Relaxed structures: amorphous Sb40Se55Te5

A learned potential made each cell by melting and quenching, and DFT then relaxed it at 0 K.

A cell of the glass, with its volume free (Sb40Se55Te5), relaxed in r2SCAN+rVV10:
100
Lattice="14.5207 0 0 0 14.5207 0 0 0 14.5207" pbc="T T T"
Se 4.554 7.882 0.125
Se 3.953 4.042 0.302
Se 2.672 14.268 0.304
Se 0.341 3.004 0.366
Se 5.672 11.458 0.403
Se 6.426 0.849 0.583
Se 11.033 1.784 0.617
Se 7.859 4.207 0.883
Se 9.386 13.026 1.094
Se 1.268 6.58 1.193
Se 8.58 8.967 1.281
Se 13.023 9.522 1.315
Se 2.366 9.931 1.485
Te 11.321 5.936 1.569
Sb 9.959 3.438 2.245
Se 12.925 13.253 2.341
Sb 13.434 1.276 2.534
Sb 0.578 8.614 2.815
Se 5.63 6.08 2.851
Sb 5.027 0.056 3.055
Sb 1.75 4.966 3.176
Sb 2.642 11.901 3.202
Sb 8.311 12.261 3.388
Se 4.153 2.431 3.497
Sb 9.25 7.327 3.659
Te 7.734 0.498 3.831
Se 13.714 4.702 3.841
Sb 6.329 3.854 3.918
Se 1.026 0.568 4.148
Se 4.47 10.396 4.258
Se 11.34 8.694 4.444
Se 0.584 11.026 4.538
Se 11.955 1.599 4.779
Sb 13.74 13.329 4.826
Se 2.164 6.745 5.016
Sb 4.838 7.14 5.174
Se 10.194 12.33 5.204
Se 9.724 5.148 5.322
Se 7.72 8.417 5.697
Se 4.232 13.989 5.652
Sb 13.911 2.972 5.823
Sb 5.81 11.971 5.963
Se 5.514 4.806 6.248
Sb 12.211 6.873 6.152
Sb 9.56 0.071 6.49
Se 13.982 8.766 6.912
Sb 6.283 1.542 7.029
Sb 8.279 6.323 7.137
Sb 2.665 2.726 7.282
Sb 2.377 10.192 7.313
Se 0.967 12.371 7.567
Sb 11.222 10.288 7.794
Te 12.303 4.016 7.927
Se 7.372 13.85 7.857
Se 8.433 2.88 7.961
Se 4.622 11.342 8.224
Se 0.762 1.114 8.291
Se 4.634 7.515 8.318
Se 11.389 14.363 8.379
Te 10.653 7.518 8.513
Se 1.883 4.809 8.557
Se 9.021 11.311 8.843
Se 4.527 1.915 8.943
Sb 2.427 13.733 9.212
Sb 6.418 9.162 9.392
Sb 14.086 8.513 9.541
Sb 10.237 1.965 9.715
Sb 5.469 5.402 9.681
Se 1.959 9.432 9.757
Sb 14.448 3.443 9.898
Se 12.608 10.665 9.956
Sb 10.325 12.704 10.661
Te 7.579 6.924 10.873
Se 8.694 0.247 11.06
Se 4.973 10.054 11.354
Se 1.125 13.086 11.409
Se 3.749 6.052 11.53
Se 13.745 5.467 11.637
Se 12.737 1.613 11.683
Se 2.073 2.363 11.684
Se 6.418 3.004 11.799
Se 5.094 13.781 11.751
Se 9.919 4.273 11.973
Se 8.811 11.057 12.3
Se 0.389 9.114 12.61
Se 11.054 8.262 12.668
Sb 3.257 12.441 13.053
Sb 0.525 0.831 13.228
Sb 12.248 3.688 13.236
Sb 4.622 1.552 13.283
Sb 1.811 4.535 13.288
Se 12.358 12.435 13.276
Sb 8.474 2.536 13.352
Sb 5.476 5.72 13.466
Sb 6.368 9.318 13.477
Sb 7.262 13.168 13.69
Sb 13.29 7.44 13.776
Sb 9.35 6.955 14.249
Sb 14.394 11.148 14.224
Sb 10.455 10.815 14.348

A cell of the glass, with its volume free (Sb40Se55Te5), relaxed in r2SCAN+rVV10:
100
Lattice="14.5856 0 0 0 14.5856 0 0 0 14.5856" pbc="T T T"
Sb 4.388 12.745 0.524
Sb 7.293 2.557 0.587
Se 1.97 13.717 0.616
Sb 3.441 8.31 0.801
Se 8.581 0.301 0.954
Sb 7.354 9.368 1.046
Sb 12.04 14.151 1.173
Sb 11.303 3.049 1.357
Se 12.406 8.988 1.799
Se 10.309 12.338 1.888
Se 8.957 4.021 2.024
Se 1.397 3.192 2.098
Se 1.497 7.145 2.051
Te 5.831 7.079 2.141
Se 13.867 12.426 2.113
Se 12.619 5.091 2.278
Sb 10.274 7.62 2.406
Sb 3.667 4.5 2.459
Se 3.372 10.257 2.548
Se 5.507 2.687 2.857
Se 8.819 9.715 3.159
Se 11.88 1.423 3.301
Sb 12.05 11.003 3.432
Sb 0.531 14.357 3.935
Sb 14.127 3.736 3.975
Se 6.236 12.613 3.998
Sb 8.545 13.805 4.094
Sb 2.114 8.582 4.166
Sb 4.265 14.572 4.26
Se 0.102 10.179 4.653
Se 2.406 12.747 4.725
Se 8.153 6.923 5.104
Se 2.051 1.97 5.181
Sb 7.944 4.3 5.197
Se 0.21 5.976 5.195
Se 11.451 8.13 5.35
Se 3.843 5.95 5.657
Se 7.941 1.268 5.773
Se 10.479 4.09 5.775
Se 13.404 13.874 5.826
Se 9.608 12.179 5.931
Sb 10.51 1.502 6.294
Sb 7.474 10.678 6.251
Sb 4.691 3.506 6.398
Sb 13.637 8.669 6.673
Se 4.886 0.294 6.771
Se 4.129 9.672 6.896
Sb 9.848 7.115 7.114
Sb 5.391 7.298 7.197
Sb 0.11 12.197 7.421
Sb 2.454 0.929 7.53
Se 6.847 4.408 7.693
Te 13.703 2.883 7.801
Sb 0.558 5.301 7.781
Se 12.583 10.739 7.845
Se 8.66 9.184 8.145
Se 6.444 11.968 8.241
Sb 8.227 13.884 8.412
Se 3.267 3.199 8.56
Se 10.357 1.468 8.889
Te 12.949 6.696 9.027
Sb 11.413 4.111 9.054
Se 3.965 6.921 9.432
Sb 4.017 9.807 9.51
Te 1.215 9.866 9.641
Se 14.203 13.625 9.571
Se 3.564 12.732 9.687
Te 6.343 0.731 10.053
Se 9.779 12.699 10.174
Sb 7.97 3.086 10.481
Sb 6.439 6.588 10.531
Se 9.424 5.968 10.872
Sb 8.597 10.54 10.985
Sb 0.056 2.081 11.238
Se 1.202 4.434 11.237
Sb 1.352 12.522 11.163
Se 10.96 9.551 11.357
Se 2.387 0.749 11.546
Se 12.019 3.269 11.487
Se 5.755 4.272 11.475
Sb 5.506 12.619 11.588
Sb 13.989 8.569 11.836
Se 1.699 7.596 12.649
Se 5.843 7.844 12.755
Se 8.964 2.546 12.854
Sb 10.573 4.936 12.889
Sb 8.988 14.012 12.946
Se 11.575 13.346 12.961
Se 3.98 11.06 13.188
Se 5.332 14.509 13.364
Se 12.804 6.703 13.469
Se 14.012 10.61 13.463
Se 8.155 11.539 13.471
Sb 0.533 5.419 13.572
Sb 11.374 10.748 13.673
Se 14.312 1.908 13.854
Sb 2.304 1.447 14.081
Sb 6.299 5.674 14.174
Se 3.856 4.762 14.4
Se 9.163 7.886 14.552

A cell of the glass, with its volume free (Sb40Se55Te5), relaxed in r2SCAN+rVV10:
100
Lattice="14.6799 0 0 0 14.6799 0 0 0 14.6799" pbc="T T T"
Se 1.38 3.862 0.008
Se 12.209 0.366 0.195
Se 4.955 12.922 0.166
Se 4.44 6.434 0.529
Sb 10.655 2.356 0.81
Sb 14.344 5.345 1.266
Se 5.805 9.614 1.524
Se 11.806 11.77 1.471
Sb 8.292 7.178 1.551
Se 9.441 9.505 1.71
Sb 3.293 4.433 1.814
Se 7.034 4.081 1.959
Se 10.432 5.777 2.04
Sb 14.166 12.804 2.022
Sb 0.183 1.545 2.127
Sb 3.668 11.4 2.055
Se 8.02 12.878 2.155
Sb 6.939 1.501 2.344
Se 2.504 13.949 2.347
Se 13.171 3.436 2.743
Se 1.574 6.03 2.926
Sb 12.209 9.624 2.92
Sb 7.506 10.508 3.255
Te 9.623 1.619 3.426
Te 0.195 10.615 3.736
Se 13.414 14.619 3.713
Sb 9.945 13.383 3.871
Se 1.884 2.213 3.966
Se 13.284 6.744 4.265
Se 7.373 7.363 4.436
Se 4.734 11.836 4.421
Sb 10.658 6.838 4.474
Se 5.756 1.923 4.578
Sb 6.81 4.453 4.625
Sb 3.546 14.241 4.679
Se 4.344 5.194 4.878
Sb 4.273 7.817 4.981
Se 11.071 10.534 5.114
Sb 0.391 3.699 5.557
Se 10.432 4.597 5.716
Se 8.076 13.094 5.663
Sb 12.962 12.261 5.88
Se 2 7.544 6.22
Se 1.437 13.56 6.196
Se 13.501 1.862 6.588
Sb 13.769 7.846 6.596
Sb 7.713 8.393 6.83
Sb 2.105 11.122 6.929
Se 8.905 1.804 7.166
Te 2.466 3.083 7.425
Se 11.244 7.987 7.403
Se 5.177 8.495 7.352
Se 11.526 13.472 7.841
Sb 6.455 2.248 7.893
Sb 8.979 13.98 7.921
Se 5.55 14.456 7.861
Te 14.192 10.967 8.106
Sb 10.468 5.603 8.169
Se 14.244 5.806 8.244
Se 7.923 6.29 8.339
Sb 2.206 5.837 8.497
Sb 2.942 14.495 8.677
Sb 14.151 2.523 9.005
Se 3.225 11.911 9.169
Se 8.765 10.762 9.266
Se 11.564 2.61 9.467
Se 0.131 0.039 9.957
Sb 6.567 11.94 10.314
Se 7.077 2.455 10.423
Se 2.254 8.265 10.482
Sb 11.072 11.324 10.574
Se 11.028 7.532 10.777
Sb 14.331 8.492 10.847
Sb 4.596 3.148 10.918
Se 1.616 4.481 10.887
Se 3.78 0.347 11.221
Sb 8.71 8.636 11.315
Te 11.138 14.017 11.251
Se 5.132 5.955 11.431
Se 14.386 11.041 11.55
Sb 1.367 0.952 12.063
Sb 11.616 2.826 12.052
Se 5.806 10.067 12.063
Sb 2.606 6.358 12.322
Se 7.27 13.474 12.259
Se 9.549 4.356 12.461
Se 13.195 4.831 12.539
Se 9.961 10.419 12.798
Sb 3.329 12.194 12.814
Sb 11.076 6.339 13.129
Se 14.252 7.832 13.412
Se 4.592 2.76 13.476
Se 8.129 7.218 13.588
Se 1.236 13.553 13.675
Sb 6.062 4.991 13.772
Se 2.639 9.938 13.935
Sb 10.101 13.753 13.855
Se 8.734 1.296 14.024
Sb 0.064 10.344 14.032
Sb 7.055 11.374 13.988

A cell of the glass, with its volume free (Sb40Se55Te5), relaxed in r2SCAN+rVV10:
100
Lattice="14.6594 0 0 0 14.6594 0 0 0 14.6594" pbc="T T T"
Sb 5.254 4.527 0.077
Sb 11.801 12.417 0.088
Se 5.424 7.095 0.169
Se 13.938 13.928 0.221
Se 6.281 0.49 0.39
Te 10.528 1.814 0.406
Se 2.678 1.969 0.439
Sb 2.483 8.523 0.408
Se 0.246 9.859 0.608
Se 6.177 11.078 0.661
Sb 13.366 1.9 0.81
Se 1.396 6.202 0.823
Se 12.849 5.06 1.07
Sb 10.3 4.563 1.262
Se 8.871 7.725 1.513
Sb 8.519 10.353 1.647
Se 3.191 12.887 1.58
Se 6.819 4.422 2.247
Se 10.465 13.241 2.439
Sb 2.057 0.417 2.473
Sb 6.566 7.013 2.553
Se 11.763 10.006 2.569
Se 3.724 8.932 2.722
Sb 14.019 8.705 2.764
Sb 5.443 13.505 2.851
Sb 2.747 5.467 3.023
Se 13.233 1.286 3.403
Se 1.122 3.421 3.379
Sb 10.692 1.159 3.542
Se 4.19 0.999 3.837
Se 10.427 4.258 3.883
Se 7.61 10.224 4.039
Sb 12.268 12.124 4.124
Sb 12.832 5.315 4.393
Se 7.648 0.551 4.499
Se 0.419 10.401 4.511
Se 1.225 6.683 4.729
Sb 9.768 8.846 4.971
Sb 2.516 8.952 5.021
Sb 6.254 3.758 5.192
Te 5.003 11.916 5.39
Se 7.897 5.788 5.464
Sb 8.93 13.101 5.612
Se 12.436 7.527 5.68
Se 4.186 5.098 5.779
Se 11.202 14.408 5.87
Sb 0.962 3.364 6.065
Se 11.002 10.915 6.075
Se 0.41 0.845 6.22
Sb 2.511 13.014 6.216
Se 13.086 3.808 6.436
Sb 5.928 0.038 6.517
Sb 6.303 7.547 6.544
Se 8.487 8.81 7.3
Se 6.372 2.618 7.769
Se 1.673 11.135 7.851
Se 7.873 13.673 7.966
Sb 8.917 2.154 8.081
Se 2.075 6.962 8.307
Se 3.552 14.332 8.266
Sb 11.793 7.18 8.46
Se 9.568 4.711 8.648
Sb 0.825 0.478 8.829
Se 5.246 10.706 8.803
Sb 3.805 5.04 8.898
Se 6.131 6.422 8.909
Sb 12.895 12.635 8.868
Se 13.615 9.043 9.135
Se 1.124 2.991 9.318
Se 12.561 0.527 9.425
Se 10.534 11.765 9.486
Se 13.173 5.465 9.825
Sb 3.148 11.859 9.87
Sb 11.242 3.676 10.39
Se 9.897 8.192 10.419
Sb 4.39 8.294 10.352
Sb 0.72 7.594 10.498
Sb 7.319 10.699 10.632
Te 8.734 1.598 10.862
Se 14.067 12.089 11.135
Sb 6.494 3.361 11.208
Sb 11.451 10.146 11.314
Se 2.149 9.671 11.371
Se 4.494 1.743 11.636
Te 6.261 13.143 11.611
Te 3.665 5.773 11.728
Se 1.466 0.188 11.805
Sb 1.374 2.766 11.98
Sb 13.309 14.541 12.047
Se 6.115 8.991 12.162
Se 13.471 2.826 12.532
Se 10.512 4.951 12.617
Sb 9.299 7.768 12.99
Se 9.26 10.481 12.979
Se 10.696 13.801 12.951
Sb 12.888 5.857 13.196
Se 7.465 3.964 13.499
Sb 3.975 0.109 13.758
Se 11.738 8.155 13.902
Sb 7.541 13.022 14.106

A cell of the glass, with its volume free (Sb40Se55Te5), relaxed in r2SCAN+rVV10:
100
Lattice="14.547 0 0 0 14.547 0 0 0 14.547" pbc="T T T"
Sb 3.041 10.666 0.122
Sb 8.85 13.187 0.054
Se 1.148 3.698 0.506
Sb 13.109 3.448 0.572
Sb 12.641 13.967 0.699
Sb 0.296 7.328 0.785
Sb 10.949 8.593 0.881
Sb 1.708 1.266 1.304
Se 8.547 10.822 1.347
Se 4.863 9.458 1.562
Se 5.703 13.472 1.628
Se 8.88 7.106 1.748
Se 7.259 3.565 1.825
Se 3.62 5.189 1.792
Sb 6.05 5.972 2.03
Se 10.345 14.522 1.997
Sb 9.671 4.688 2.124
Se 12.436 6.844 2.102
Se 2.248 12.801 2.433
Se 0.975 9.2 2.475
Se 12.285 11.029 2.464
Sb 6.351 11.275 2.731
Se 3.845 1.846 2.752
Se 14.205 1.382 2.86
Sb 10.345 12.132 3.949
Sb 4.054 14.008 3.879
Se 0.903 5.434 4.018
Sb 0.196 13.25 4.048
Sb 13.39 9.257 4.107
Sb 13.269 4.165 4.612
Se 8.963 4.695 4.743
Se 3.489 7.883 4.844
Te 7.851 0.978 4.854
Se 5.45 4.482 4.892
Te 7.09 8.295 4.9
Sb 10.589 1.739 4.974
Sb 3.121 3.289 5.374
Se 0.378 10.854 5.523
Se 11.694 13.875 5.453
Se 1.824 14.349 5.683
Se 10.975 10.233 5.797
Sb 9.492 6.929 5.915
Sb 1.391 6.935 6.182
Se 7.374 12.111 6.232
Se 14.07 2.412 6.397
Sb 5.075 6.55 6.5
Se 12.455 5.682 6.623
Sb 3.81 10.439 6.604
Se 4.405 1.489 6.887
Sb 6.832 2.444 7.091
Sb 6.641 9.855 7.282
Sb 12.786 11.429 7.313
Se 2.803 5.09 7.402
Se 10.382 2.224 7.548
Sb 9.169 13.668 7.466
Se 8.242 5.758 7.834
Sb 12.564 3.58 8.166
Se 12.969 8.974 8.176
Se 2.995 8.71 8.363
Se 4.316 12.271 8.699
Sb 2.222 13.965 8.85
Se 9.368 9.242 9.019
Te 7.148 0.381 9.204
Se 10.698 12.574 9.23
Se 0.163 6.29 9.341
Se 0.717 11.825 9.326
Sb 0.298 8.822 9.951
Se 13.936 0.572 10.207
Sb 8.502 7.066 10.166
Se 1.621 3.081 10.276
Se 10.816 5.875 10.356
Se 4.239 5.639 10.62
Sb 4.371 2.968 10.654
Se 7.297 4.011 10.662
Se 5.744 9.102 10.703
Sb 3.562 10.48 10.711
Sb 8.962 2.017 10.786
Sb 13.467 12.707 11.08
Se 3.205 0.008 11.203
Sb 10.055 10.508 11.193
Sb 1.653 5.464 11.28
Se 12.794 8.653 11.768
Se 7.941 12.006 11.866
Sb 0.984 1.036 12.248
Se 9.038 8.554 12.774
Se 7.928 1.051 12.949
Sb 11.138 6.274 12.892
Se 4.538 11.912 12.896
Se 13.435 5.024 13.011
Sb 6.649 10.022 13.009
Te 2.537 8.294 13.169
Se 0.417 12.998 13.172
Se 4.401 2.739 13.265
Sb 7.266 3.658 13.47
Se 12.571 1.423 13.572
Se 9.965 4.053 13.64
Se 11.162 12.495 13.588
Sb 3.78 5.417 13.737
Se 6.186 6.433 13.94
Te 13.604 9.53 14.008
